Relaxed structures: In0.5625Ga0.4375As/In0.375Al0.625As0.875Sb0.125 on InAs(001)

Each layer is strained to the substrate's lattice, and an alloy is one quasirandom cell.

A superlattice of the two layers (Al15As46Ga11In22Sb2), relaxed in r2SCAN:
96
Lattice="8.6069 0 0 0 8.6069 0 0 0 34.051" pbc="T T T"
Ga 4.311 4.316 0.685
In 8.589 4.311 0.663
In 4.312 8.6 0.731
In 8.587 8.595 0.691
As 6.361 4.301 2.121
As 2.238 4.38 2.063
As 2.137 8.521 2.22
As 6.459 0.016 2.277
Ga 6.433 2.215 3.544
Ga 2.165 6.395 3.506
Ga 6.435 6.408 3.509
In 2.159 2.203 3.574
As 4.304 6.365 4.849
As 8.6 6.351 4.823
As 4.416 2.248 4.977
As 8.484 2.259 4.951
Ga 4.342 4.348 6.307
Ga 8.564 4.347 6.297
In 4.339 8.57 6.333
In 8.561 8.569 6.328
As 2.148 4.311 7.576
As 6.456 4.416 7.698
As 2.156 0.01 7.783
As 6.44 8.503 7.902
In 2.171 2.225 9.214
In 6.442 2.215 9.224
In 2.167 6.399 9.202
Ga 6.44 6.399 9.209
As 8.497 6.436 10.587
As 0.005 2.159 10.713
As 4.415 6.339 10.657
As 4.307 2.273 10.781
In 4.347 8.569 12.124
Ga 4.353 4.349 12.159
In 8.571 4.342 12.168
In 8.561 8.558 12.167
As 2.258 4.424 13.512
As 6.361 4.309 13.649
As 2.173 8.486 13.608
As 6.43 8.604 13.744
In 2.195 2.182 14.942
Ga 6.415 2.182 15.02
Ga 2.198 6.422 14.978
Ga 6.419 6.426 15.021
As 8.531 2.166 16.319
As 0.018 6.432 16.265
As 4.382 2.239 16.448
As 4.295 6.364 16.395
In 0.002 4.312 17.838
Al 4.316 4.309 17.823
In 0.002 8.59 17.806
In 4.309 8.593 17.857
As 2.271 4.291 19.269
As 6.348 4.309 19.251
As 2.144 0.011 19.384
As 6.473 8.605 19.36
Al 6.435 2.181 20.589
Al 2.188 6.424 20.609
Al 6.435 6.429 20.568
Al 2.188 2.182 20.655
As 8.585 6.346 21.824
As 8.577 2.256 21.889
As 4.343 6.455 21.931
As 4.351 2.15 21.994
Al 4.412 4.333 23.287
Al 8.498 4.333 23.268
Al 4.414 8.574 23.292
In 8.524 8.575 23.3
Sb 2.145 4.394 24.697
As 6.458 4.403 24.703
Sb 2.261 8.52 24.823
As 6.35 8.505 24.816
In 6.418 2.184 26.209
Al 6.423 6.42 26.202
In 2.179 2.197 26.377
Al 2.175 6.411 26.389
As 8.563 6.455 27.572
As 8.559 2.139 27.749
As 4.344 6.328 27.675
As 4.347 2.264 27.853
Al 4.329 4.335 29.201
In 8.577 4.34 29.178
In 4.326 8.562 29.166
In 8.577 8.557 29.209
As 2.244 4.324 30.597
As 6.356 4.322 30.646
As 2.174 8.588 30.703
As 6.425 8.593 30.752
Al 2.184 2.182 31.94
Al 6.419 2.182 31.972
Al 2.186 6.427 31.97
Al 6.419 6.428 31.983
As 0.005 2.154 33.193
As 8.601 6.45 33.188
As 4.293 2.24 33.323
As 4.309 6.37 33.321
